Relaxed structures from a DFT study of NH2 adsorbed on Mo/N-terminated β-Mo2N(001)

They can include metastable forms and reference structures, such as a clean host or a free molecule. Learned potentials proposed many of the starting structures, and made any amorphous part.

A slab (H2Mo72N37), relaxed in rev-vdW-DF2 with the first 72 atoms held:
111
Lattice="12.0037 0 0 -3.0009 9.0027 0 0 0 25" pbc="T T F"
Mo 1.511 1.5 6
Mo 7.512 1.5 6
Mo -1.49 4.501 6
Mo 4.511 4.501 6
Mo 1.51 7.502 6
Mo 7.512 7.502 6
N 0.01 0 6.094
N 6.012 0 6.094
N 3.011 3.001 6.094
N 9.013 3.001 6.094
N 0.01 6.002 6.094
N 6.012 6.002 6.094
Mo 4.511 1.5 6.188
Mo 10.513 1.5 6.188
Mo 1.511 4.501 6.188
Mo 7.512 4.501 6.188
Mo -1.49 7.502 6.188
Mo 4.511 7.502 6.188
Mo 3.011 0 7.997
Mo 9.013 0 7.997
Mo 0.01 3.001 7.997
Mo 6.012 3.001 7.997
Mo 3.011 6.002 7.997
Mo 9.013 6.002 7.997
N 1.511 1.5 8.091
N 7.512 1.5 8.091
N -1.49 4.501 8.091
N 4.511 4.501 8.091
N 1.51 7.502 8.091
N 7.512 7.502 8.091
Mo 0.01 0 8.185
Mo 6.012 0 8.185
Mo 3.011 3.001 8.185
Mo 9.013 3.001 8.185
Mo 0.01 6.002 8.185
Mo 6.012 6.002 8.185
Mo 4.511 1.5 9.993
Mo 10.513 1.5 9.993
Mo 1.511 4.501 9.993
Mo 7.512 4.501 9.993
Mo -1.49 7.502 9.993
Mo 4.511 7.502 9.993
N 3.011 0 10.088
N 9.013 0 10.088
N 0.01 3.001 10.088
N 6.012 3.001 10.088
N 3.011 6.002 10.088
N 9.013 6.002 10.088
Mo 1.511 1.5 10.182
Mo 7.512 1.5 10.182
Mo -1.49 4.501 10.182
Mo 4.511 4.501 10.182
Mo 1.51 7.502 10.182
Mo 7.512 7.502 10.182
Mo 0.01 0 11.99
Mo 6.012 0 11.99
Mo 3.011 3.001 11.99
Mo 9.013 3.001 11.99
Mo 0.01 6.002 11.99
Mo 6.012 6.002 11.99
N 4.511 1.5 12.084
N 10.513 1.5 12.084
N 1.511 4.501 12.084
N 7.512 4.501 12.084
N -1.49 7.502 12.084
N 4.511 7.502 12.084
Mo 3.011 0 12.178
Mo 9.013 0 12.178
Mo 0.01 3.001 12.178
Mo 6.012 3.001 12.178
Mo 3.011 6.002 12.178
Mo 9.013 6.002 12.178
N -2.982 8.997 14.05
N 6.007 0.006 14.06
N 3.008 3.002 14.069
N 9.019 3.005 14.056
N 0.015 5.998 14.065
N 6.005 6.001 14.05
Mo 7.512 7.503 14.094
Mo 1.507 1.5 14.165
Mo 7.499 1.51 14.155
Mo -1.492 4.512 14.17
Mo 4.512 4.537 14.183
Mo 1.503 7.509 14.162
Mo 4.512 1.498 14.267
Mo 10.517 1.497 14.257
Mo 1.522 4.503 14.272
Mo 7.527 4.499 14.257
Mo -1.461 7.526 14.255
Mo 4.519 7.486 14.258
Mo 0.053 0.046 16.05
Mo 8.994 0.016 15.963
Mo 9.056 2.946 16.047
Mo 0.003 2.999 15.989
Mo 5.994 2.976 15.965
Mo 8.898 5.944 16.04
Mo 3.012 5.999 15.995
Mo 0.006 8.991 15.987
Mo 3.022 2.998 16.065
Mo 6.101 5.923 16.118
Mo 0.002 5.998 16.061
Mo 3.041 8.972 16.054
N 7.5 7.605 16.18
N 1.538 1.521 16.345
N 7.489 1.519 16.332
N -1.487 4.493 16.331
N 4.504 4.505 16.345
N 1.51 7.502 16.329
N 7.536 5.583 17.75
H 7.567 4.704 18.271
H 7.562 6.354 18.426

A slab (H2Mo72N37), relaxed in rev-vdW-DF2 with the first 72 atoms held:
111
Lattice="12.0037 0 0 -3.0009 9.0027 0 0 0 25" pbc="T T F"
Mo 1.511 1.5 6
Mo 7.512 1.5 6
Mo -1.49 4.501 6
Mo 4.511 4.501 6
Mo 1.51 7.502 6
Mo 7.512 7.502 6
N 0.01 0 6.094
N 6.012 0 6.094
N 3.011 3.001 6.094
N 9.013 3.001 6.094
N 0.01 6.002 6.094
N 6.012 6.002 6.094
Mo 4.511 1.5 6.188
Mo 10.513 1.5 6.188
Mo 1.511 4.501 6.188
Mo 7.512 4.501 6.188
Mo -1.49 7.502 6.188
Mo 4.511 7.502 6.188
Mo 3.011 0 7.997
Mo 9.013 0 7.997
Mo 0.01 3.001 7.997
Mo 6.012 3.001 7.997
Mo 3.011 6.002 7.997
Mo 9.013 6.002 7.997
N 1.511 1.5 8.091
N 7.512 1.5 8.091
N -1.49 4.501 8.091
N 4.511 4.501 8.091
N 1.51 7.502 8.091
N 7.512 7.502 8.091
Mo 0.01 0 8.185
Mo 6.012 0 8.185
Mo 3.011 3.001 8.185
Mo 9.013 3.001 8.185
Mo 0.01 6.002 8.185
Mo 6.012 6.002 8.185
Mo 4.511 1.5 9.993
Mo 10.513 1.5 9.993
Mo 1.511 4.501 9.993
Mo 7.512 4.501 9.993
Mo -1.49 7.502 9.993
Mo 4.511 7.502 9.993
N 3.011 0 10.088
N 9.013 0 10.088
N 0.01 3.001 10.088
N 6.012 3.001 10.088
N 3.011 6.002 10.088
N 9.013 6.002 10.088
Mo 1.511 1.5 10.182
Mo 7.512 1.5 10.182
Mo -1.49 4.501 10.182
Mo 4.511 4.501 10.182
Mo 1.51 7.502 10.182
Mo 7.512 7.502 10.182
Mo 0.01 0 11.99
Mo 6.012 0 11.99
Mo 3.011 3.001 11.99
Mo 9.013 3.001 11.99
Mo 0.01 6.002 11.99
Mo 6.012 6.002 11.99
N 4.511 1.5 12.084
N 10.513 1.5 12.084
N 1.511 4.501 12.084
N 7.512 4.501 12.084
N -1.49 7.502 12.084
N 4.511 7.502 12.084
Mo 3.011 0 12.178
Mo 9.013 0 12.178
Mo 0.01 3.001 12.178
Mo 6.012 3.001 12.178
Mo 3.011 6.002 12.178
Mo 9.013 6.002 12.178
N 6.011 0 14.023
N 0.01 0 14.063
N 3.009 3.004 14.064
N 9.014 2.998 14.062
N 0.008 6.004 14.062
N 6.013 5.999 14.064
Mo 1.514 1.498 14.164
Mo 7.492 1.481 14.153
Mo -1.491 4.501 14.164
Mo 4.512 4.502 14.168
Mo 1.53 7.521 14.154
Mo 7.508 7.505 14.164
Mo 4.515 1.493 14.263
Mo 10.497 1.486 14.263
Mo 1.521 4.516 14.265
Mo 7.502 4.487 14.265
Mo -1.474 7.516 14.263
Mo 4.507 7.51 14.263
Mo 9.038 0.02 15.974
Mo 0.011 2.993 15.977
Mo 6.025 3.022 15.971
Mo 2.999 5.981 15.97
Mo 9.011 6.009 15.977
Mo -0.015 8.982 15.973
Mo 0.01 0 16.059
Mo 3 3.01 16.056
Mo 9.031 3.025 16.059
Mo -0.009 5.977 16.059
Mo 6.023 5.992 16.056
Mo 6.01 0 16.171
N 1.51 1.5 16.331
N 7.529 1.518 16.279
N -1.491 4.501 16.335
N 4.511 4.501 16.341
N 1.493 7.483 16.28
N 7.513 7.503 16.331
N 6.01 0 18.156
H 6.607 0.593 18.736
H 2.415 8.411 18.738
